Relaxed surfaces of Y5Si3N9 (Cmce)

Miller indices refer to the conventional cell with roughly a = 10.4 Å, b = 11.0 Å, c = 15.4 Å. A slab's termination, or an adsorbate's site, needn't be the most stable one. Unless it was free, the lattice is the bulk crystal's, which may come from another functional.

A (110) slab (72 N, 24 Si and 40 Y atoms), relaxed in r2SCAN with the first 58 atoms held:
136
Lattice="7.4965 0 0 0 15.3143 0 0 0 30.4162" pbc="T T F"
Y 3.944 13.315 11.885
N 6.435 14.461 12.467
N 6.32 4.59 12.575
N 1.916 12.988 12.92
Y 1.447 0 13.003
N 5.859 1.854 13.009
N 3.729 0.039 13.115
Si 2.06 3.829 13.057
N 3.749 3.644 13.212
N 2.188 9.983 13.209
Si 5.611 11.091 13.243
Si 5.564 7.896 13.287
Si 5.457 0.239 13.388
Si 5.411 3.434 13.432
N 1.337 2.326 13.465
N 7.273 11.301 13.463
N 7.293 7.697 13.56
Si 1.465 11.486 13.617
Y 2.078 7.657 13.672
N 5.162 9.511 13.665
N 1.609 5.331 13.754
N 4.701 12.248 14.1
N 4.587 6.804 14.208
Y 7.077 5.658 14.789
Y 6.867 13.315 14.987
N 5.626 0.039 15.129
Y 3.604 1.674 15.133
N 5.531 3.644 15.104
Y 3.493 5.066 15.238
Y 3.556 10.248 15.178
N 1.519 11.67 15.312
Y 3.445 13.64 15.283
N 1.423 15.275 15.287
Y 0.183 1.999 15.429
Y 7.469 9.657 15.627
N 2.463 8.51 16.209
N 2.349 3.067 16.316
Y 4.972 7.657 16.744
N 5.44 9.983 16.662
Si 5.584 3.829 16.799
N 1.887 5.803 16.751
N 7.254 7.618 16.857
N 7.273 4.013 16.954
Si 1.639 11.88 16.985
N 5.713 12.988 16.951
Si 1.592 15.075 17.029
Si 1.486 7.418 17.129
Si 1.439 4.223 17.173
N 4.862 5.331 17.207
N 3.301 11.67 17.204
N 3.321 15.275 17.301
Y 5.603 0 17.414
Si 4.99 11.486 17.359
N 1.191 13.46 17.407
N 5.134 2.326 17.496
N 0.73 10.724 17.842
N 0.615 0.853 17.949
Y 3.106 1.999 18.531
Y 3.776 10.305 7.815
N 1.904 11.399 7.759
N 2.105 0.345 7.943
Y 4.003 1.456 8.094
Y 0.824 1.981 8.461
Y 0.501 9.843 8.454
N 5.826 10.174 8.828
N 2.806 3.019 8.919
N 3.132 8.576 8.975
N 5.909 2.296 9.267
Si 6.168 3.998 9.318
Y 5.483 7.657 9.347
N 0.329 4.114 9.396
Si 2.095 11.964 9.36
N 2.529 5.897 9.576
N 0.292 7.801 9.561
Si 2.236 15.063 9.555
Si 2.016 4.341 9.653
Si 2.027 7.49 9.741
N 6.044 13.113 9.718
N 5.41 5.376 9.763
N 3.688 11.525 9.791
Si 5.393 11.546 9.828
N 3.912 0.174 10.007
N 1.801 13.514 10.017
Y 6.159 15.15 10.188
N 1.129 10.832 10.382
N 1.187 0.885 10.57
Y 3.384 1.982 11.272
Y 3.477 9.67 11.281
N 1.945 3.953 11.359
Y 0.167 5.99 11.351
Y 0.093 12.637 11.391
Y 7.48 2.644 11.541
N 2.137 7.667 11.5
N 5.37 7.741 11.538
N 5.533 11.16 11.532
Y 4.064 5.738 11.617
Y 0.093 9.329 11.691
Y 6.957 5.986 18.725
Y 2.986 9.576 18.799
N 1.517 4.154 18.884
N 1.68 7.573 18.879
N 4.913 7.647 18.916
Y 7.067 12.67 18.875
Y 6.957 2.677 19.026
Y 3.573 5.644 19.135
Y 6.883 9.325 19.065
N 5.104 11.362 19.057
Y 3.666 13.332 19.144
N 5.863 14.429 19.846
N 5.921 4.482 20.034
Y 0.891 0.165 20.228
N 5.248 1.8 20.4
N 3.137 15.14 20.409
Si 1.657 3.768 20.588
N 3.362 3.79 20.625
N 1.006 2.201 20.699
Si 5.023 7.824 20.675
N 1.64 9.938 20.653
N 4.52 9.418 20.84
Si 5.034 10.974 20.763
Si 4.814 0.251 20.861
N 6.758 7.514 20.855
N 6.721 11.2 21.02
Si 4.955 3.351 21.056
Y 1.567 7.657 21.069
Si 0.882 11.316 21.098
N 1.141 13.018 21.149
N 3.918 6.739 21.441
N 4.244 12.295 21.497
N 1.224 5.14 21.588
Y 6.548 5.472 21.962
Y 6.226 13.334 21.955
Y 3.047 13.859 22.322
N 4.944 14.97 22.473
Y 3.274 5.009 22.601
N 5.146 3.916 22.658

A (100) slab (72 N, 24 Si and 40 Y atoms), relaxed in r2SCAN with the first 40 atoms held:
136
Lattice="10.913 0 0 0 15.3143 0 0 0 26.5004" pbc="T T F"
N 6.988 3.644 11.979
N 1.532 4.013 11.979
N 9.381 11.301 11.979
N 3.925 11.67 11.979
N 7.04 0.039 12.064
N 1.584 7.618 12.064
N 9.329 7.697 12.064
N 3.873 15.275 12.064
Y 0 0 12.79
Y 2.873 1.999 12.811
Y 8.329 5.658 12.811
Y 5.457 7.657 12.79
Y 2.584 9.657 12.811
Y 8.04 13.315 12.811
N 10.516 2.326 13.052
N 5.059 5.331 13.052
N 5.854 9.983 13.052
N 0.397 12.988 13.052
Si 0.408 3.829 13.25
Si 5.865 3.829 13.25
Si 5.048 11.486 13.25
Si 10.505 11.486 13.25
N 5.059 2.326 13.449
N 10.516 5.331 13.449
N 0.397 9.983 13.449
N 5.854 12.988 13.449
Y 5.457 0 13.71
Y 8.329 1.999 13.689
Y 2.873 5.658 13.689
Y 0 7.657 13.71
Y 8.04 9.657 13.689
Y 2.584 13.315 13.689
N 1.584 0.039 14.437
N 7.04 7.618 14.437
N 3.873 7.697 14.437
N 9.329 15.275 14.437
N 1.532 3.644 14.521
N 6.988 4.013 14.521
N 3.925 11.301 14.521
N 9.381 11.67 14.521
N 4.813 2.445 7.551
Y 5.463 0.383 7.917
Si 5.753 3.705 8.13
N 5.808 5.354 8.083
Y 0.541 6.356 8.31
Y 2.893 2.231 8.841
Y 7.911 5.613 8.967
Y 2.887 9.669 9
Y 8.291 13.264 9.026
N 1.315 4.32 9.265
N 1.625 7.802 9.339
N 4.157 11.439 9.316
N 9.61 11.533 9.31
N 3.94 0.267 9.358
N 6.815 3.3 9.398
N 9.596 7.169 9.369
N 6.976 15.132 9.356
N 7.886 9.436 10.436
N 1.673 10.769 10.539
Si 8.499 11.035 10.528
Si 3.016 11.91 10.53
N 2.362 13.488 10.511
N 3.792 3.228 10.563
Si 7.998 3.271 10.642
Si 2.474 4.386 10.587
N 9.235 4.453 10.584
Y 5.329 5.163 10.624
Si 8.378 7.814 10.627
N 7.113 12.138 10.57
Si 8.103 0.188 10.697
N 1.556 0.983 10.741
N 8.743 1.752 10.689
Y 10.858 2.571 10.679
Si 2.672 7.454 10.734
Y 5.643 10.238 10.66
Y 0.149 12.712 10.68
Si 2.826 15.129 10.654
N 3.227 5.878 10.759
N 7.065 6.692 10.79
N 3.94 8.63 10.795
Y 10.854 9.317 10.821
N 9.353 14.306 10.758
Y 5.351 13.597 10.936
Y 5.546 1.732 11.018
Y 0.005 5.888 11.175
N 3.926 14.376 15.379
N 7.016 1.004 15.542
N 9.37 8.557 15.53
Y 5.455 9.402 15.466
N 1.53 6.62 15.556
N 7.586 13.584 15.622
Si 2.707 0.196 15.745
Y 0.152 1.713 15.673
N 3.31 1.777 15.667
N 2.13 9.373 15.672
Si 2.596 3.298 15.825
Y 5.506 6.019 15.798
Si 8.053 7.504 15.843
Si 2.772 7.812 15.774
N 7.099 10.868 15.839
Si 8.321 12.069 15.798
Y 10.834 13.644 15.751
Si 8.237 15.143 15.766
Y 5.471 2.587 15.888
N 9.329 3.211 15.856
N 3.811 4.511 15.899
N 8.47 5.859 15.925
Si 2.932 10.852 15.91
Si 7.908 4.252 15.96
Y 10.643 5.235 16.042
N 1.722 12.086 16.033
Y 5.461 12.896 15.961
Y 0.006 10.126 16.088
N 9.391 0.127 17.053
N 1.482 3.305 17.107
N 3.817 7.327 17.119
N 6.863 7.988 17.088
N 9.433 12.104 17.079
N 1.591 15.184 17.07
N 6.872 3.771 17.223
N 4.159 10.456 17.159
Y 2.414 5.595 17.523
Y 8.412 2.157 17.7
Y 8.126 9.916 17.806
Y 2.53 13.255 17.835
N 4.772 12.923 18.194
Si 0.349 3.598 18.341
N 0.286 5.262 18.32
Si 5.099 11.319 18.323
N 10.399 10.136 18.427
Si 10.467 11.797 18.401
Y 5.209 8.385 18.471
Y 0.001 0.038 18.627
N 10.384 2.288 18.848
N 0.477 13.099 18.872
N 6.204 10.29 19.013

A (111) slab (72 N, 24 Si and 40 Y atoms), relaxed in r2SCAN with the first 74 atoms held:
136
Lattice="7.4965 0 0 0.4467 17.0448 0 0 0 30.7863" pbc="T T F"
Si 6.304 8.794 11.943
N 2.995 13.45 11.943
N 6.52 4.998 11.978
Si 2.533 1.063 12.12
N 2.317 4.858 12.085
N 6.288 13.451 12.12
N 4.195 0.777 12.225
Si 5.884 0.544 12.283
N 2.07 16.692 12.382
N 6.606 2.073 12.576
Y 4.498 6.465 12.699
Y 4.235 15.344 12.711
Y 0.814 14.921 12.834
Y 1.077 6.628 13.107
N 2.503 10.356 13.066
N 2.084 2.297 13.193
N 6.424 8.248 13.538
Si 2.486 3.914 13.562
N 6.384 16.679 13.725
Si 6.457 12.866 13.772
N 4.214 3.974 13.895
N 0.689 12.567 13.929
Y 6.496 3.96 14.013
Y 2.971 12.482 14.013
Y 0.474 10.195 14.139
N 5.48 11.481 14.12
Y 0.478 0.971 14.229
Y 4.387 9.467 14.282
N 3.242 7.197 14.373
N 3.081 14.775 14.618
N 6.056 14.151 14.821
Y 4.391 1.305 14.892
N 1.509 4.491 14.869
N 6.028 6.013 15.108
Si 6.478 7.669 15.142
Si 6.504 15.756 15.135
N 0.67 7.767 15.362
N 0.67 15.848 15.425
Si 2.359 15.946 15.645
N 2.362 0.557 15.678
Si 2.332 7.859 15.651
N 6.881 2.08 15.917
Y 3.999 5.266 15.895
N 2.781 9.465 15.965
N 5.755 8.84 16.168
N 5.595 16.419 16.413
Y 4.45 14.149 16.504
Y 0.415 5.6 16.557
Y 0.866 13.42 16.647
N 3.356 12.135 16.667
Y 1.894 2.611 16.773
Y 5.866 11.133 16.773
N 4.176 2.597 16.892
N 0.651 11.049 16.857
Si 2.379 10.75 17.014
N 2.453 6.937 17.061
Si 5.904 2.657 17.224
N 2.413 15.367 17.249
N 6.306 4.274 17.593
N 6.334 13.259 17.72
Y 7.76 16.988 17.679
Y 0.526 8.694 17.953
Y 3.892 0.106 18.087
Y 4.601 8.272 18.075
N 1.784 4.498 18.21
N 6.767 6.923 18.404
Si 2.506 6.027 18.503
N 4.195 5.793 18.561
N 6.073 1.713 18.701
Si 5.857 5.508 18.667
N 2.548 10.164 18.667
N 1.87 1.573 18.808
N 5.842 10.166 18.843
Si 2.533 14.822 18.843
N 3.175 9.847 7.828
N 6.261 9.561 8.57
Si 6.745 11.131 8.681
Si 2.582 11.08 8.802
N 0.879 11.181 8.864
Y 4.388 8.714 9.099
N 5.976 12.354 9.445
N 3.122 12.621 9.368
N 0.348 5.085 9.69
Y 0.673 8.958 9.697
Y 4.209 0.315 9.872
Y 2.436 5.899 10.09
Y 6.349 14.335 10.106
N 3.855 15.427 10.075
N 4.698 5.451 10.189
Y 1.416 16.677 10.188
Si 2.81 13.987 10.258
N 1.119 14.508 10.339
N 2.315 1.579 10.439
N 2.755 10.279 10.395
Si 6.456 5.818 10.45
N 6.703 16.845 10.757
N 6.653 7.484 10.851
Y 0.686 3.375 11.136
Y 4.731 11.663 11.169
Y 1.081 11.899 11.174
N 2.303 7.7 11.395
Y 4.618 3.54 11.537
Si 2.928 9.309 11.749
N 7.34 10.088 11.664
N 4.63 9.118 11.851
N 4.207 14.497 18.936
Si 5.908 14.306 19.038
N 1.496 13.528 19.122
Y 3.772 3.03 19.249
N 6.534 15.915 19.391
Y 0.207 3.196 19.65
Y 7.756 11.717 19.612
Y 4.106 11.952 19.618
N 2.184 16.131 19.936
N 2.134 6.771 20.029
Si 1.934 0.753 20.336
N 6.075 4.991 20.347
N 7.718 9.108 20.447
N 6.082 13.337 20.391
Si 6.026 9.629 20.528
N 3.692 1.12 20.597
Y 7.421 6.938 20.598
Y 5.954 0.672 20.696
N 4.981 8.189 20.711
Y 2.488 9.281 20.68
Y 4.181 6.256 20.915
N 0.545 1.486 21.097
Y 0.668 14.658 21.09
N 2.86 11.261 21.341
N 5.714 10.995 21.418
Y 4.449 14.902 21.687
N 0.462 12.435 21.922
Si 6.255 12.535 21.985
Si 2.092 12.485 22.105
N 2.576 14.054 22.217
N 5.661 13.769 22.958

A (001) slab (36 N, 12 Si and 20 Y atoms), relaxed in r2SCAN with the first 27 atoms held:
68
Lattice="7.4965 0 0 -0.4467 7.4832 0 0 0 29.7936" pbc="T T F"
Y 7.417 0.075 11.96
N 2.463 4.742 12.78
Si 5.564 1.821 13.395
N 5.395 0.079 13.594
N 7.293 2.093 13.594
Y 2.078 2.205 13.633
Y 4.972 5.278 13.633
N -0.243 5.39 13.673
N 1.655 7.404 13.673
Si 1.486 5.663 13.872
N 4.587 2.741 14.486
Y -0.367 7.408 15.307
N 1.887 5.284 15.487
Y 4.155 0.221 15.633
Y 7.077 3.323 15.633
N 1.609 2.288 15.959
N 4.862 5.74 15.959
Y 3.493 3.771 16.224
N 6.32 1.108 16.7
Si 1.439 5.707 17.068
N -0.223 5.487 17.278
N 1.559 7.379 17.278
Si 2.06 1.591 17.462
Si 5.584 5.333 17.462
N 3.749 1.746 17.646
N 5.531 3.637 17.646
Si 5.411 1.965 17.856
N 1.381 5.761 7.754
Y 3.341 3.915 7.888
Y 3.773 0.349 8.176
N 1.947 1.524 8.25
Y 6.926 3.697 8.176
N 5.645 5.449 8.25
Y -0.224 7.274 8.295
N 4.693 2.642 9.012
Si 1.648 5.51 9.427
N 1.552 3.832 9.689
N 3.317 5.705 9.689
Si 1.462 2.119 9.794
Si 5.021 5.897 9.794
N 5.463 0.113 9.883
N 7.263 2.023 9.883
Si 5.628 1.76 10.15
N 0.67 6.431 10.445
Y 3.573 3.696 11.113
N 2.192 1.698 11.285
N 5.486 5.194 11.285
N 5.201 2.163 11.745
Y -0.03 4.113 11.722
Y 2.942 7.268 11.722
N 2.381 4.82 18.164
Y -0.44 7.477 18.793
N 1.313 1.934 18.979
N 5.197 6.058 18.979
Y 0.049 3.829 19.326
Y 3.231 7.206 19.326
N 5.878 1.525 19.384
Y 3.588 3.682 19.795
N 0.635 6.464 20.589
N 3.751 1.554 21.001
Si 5.491 1.889 21.035
N 5.722 3.646 21.001
N 1.473 3.759 21.171
Si 1.773 5.392 21.217
N 3.386 5.789 21.171
Y 1.481 1.52 21.356
Y 5.621 5.914 21.356
N 6.631 0.816 21.779
